Relaxed structures: In0.4375Ga0.5625P/Al0.25Ga0.75As on GaAs(001)

Each layer is strained to the substrate's lattice, and an alloy is one quasirandom cell.

A superlattice of the two layers (Al7As24Ga31In10P24), relaxed in r2SCAN:
96
Lattice="7.9917 0 0 0 7.9917 0 0 0 33.8033" pbc="T T T"
Ga 4.017 4.015 0.718
In 7.967 4.014 0.732
In 7.969 7.974 0.739
Ga 4.017 7.972 0.758
P 2.108 4.086 2.094
P 2.091 7.903 2.132
P 5.9 0.005 2.209
P 5.879 3.995 2.172
In 2.047 2.016 3.545
Ga 5.935 2.019 3.522
Ga 2.054 5.977 3.499
Ga 5.942 5.979 3.503
P 7.991 5.908 4.751
P 7.873 2.097 4.871
P 4.002 5.993 4.887
P 4.11 1.997 5.009
Ga 4.026 4.032 6.249
Ga 7.948 4.042 6.224
In 7.955 7.961 6.249
Ga 4.036 7.954 6.257
P 2.001 4.001 7.494
P 2.111 0.003 7.589
P 5.976 4.108 7.615
P 5.883 7.887 7.709
In 2.069 2.028 9.084
In 5.938 2.025 9.087
In 2.059 5.971 9.081
Ga 5.938 5.974 9.082
P 7.885 5.989 10.387
P 0.008 2.001 10.511
P 4.11 5.969 10.605
P 4.005 2.014 10.73
Ga 4.039 4.03 12.01
In 7.954 4.036 11.971
In 7.955 7.949 11.959
Ga 4.04 7.951 11.98
P 2.09 4.114 13.34
P 2.095 7.87 13.325
P 5.905 3.999 13.467
P 5.903 7.987 13.453
In 2.027 1.993 14.719
Ga 5.95 1.995 14.774
Ga 2.04 5.994 14.757
Ga 5.959 5.994 14.779
P 7.9 1.991 16.125
P 0.005 5.998 16.057
P 3.996 5.993 16.134
P 4.075 1.995 16.2
Ga 7.974 4.009 17.405
Al 7.977 7.976 17.414
Ga 4.01 4.009 17.466
Ga 4.013 7.976 17.467
As 1.981 3.994 18.838
As 1.982 7.99 18.837
As 6.007 4.014 18.872
As 6.01 7.97 18.872
Al 1.992 1.996 20.253
Ga 6 1.997 20.266
Al 1.991 5.992 20.255
Ga 5.999 5.992 20.301
As 0.005 1.996 21.683
As 3.992 1.998 21.673
As 0.011 5.993 21.694
As 3.985 5.991 21.684
Ga 0 -0.001 23.105
Ga 3.997 -0.001 23.101
Ga 0 3.994 23.104
Ga 3.997 3.994 23.101
As 1.997 0.002 24.52
As 1.998 3.992 24.518
As 5.995 3.994 24.517
As 5.996 7.991 24.519
Al 1.991 2 25.933
Ga 5.998 1.999 25.936
Ga 1.994 5.991 25.932
Ga 5.999 5.991 25.935
As 3.992 1.998 27.331
As 3.996 5.993 27.339
As 0.003 1.996 27.362
As 0 5.995 27.367
Ga 3.997 0.004 28.746
Ga 3.995 3.991 28.747
Al 0.003 0.004 28.787
Ga 0.001 3.993 28.788
As 2.021 0.003 30.187
As 5.972 0.008 30.175
As 2.025 3.993 30.194
As 5.967 3.987 30.182
Al 2.043 1.994 31.614
Ga 5.942 1.994 31.618
Al 2.043 5.998 31.601
Ga 5.947 5.997 31.578
As 0.001 1.995 32.928
As 7.98 5.996 32.892
As 3.991 1.989 33.12
As 4.013 6.003 33.081
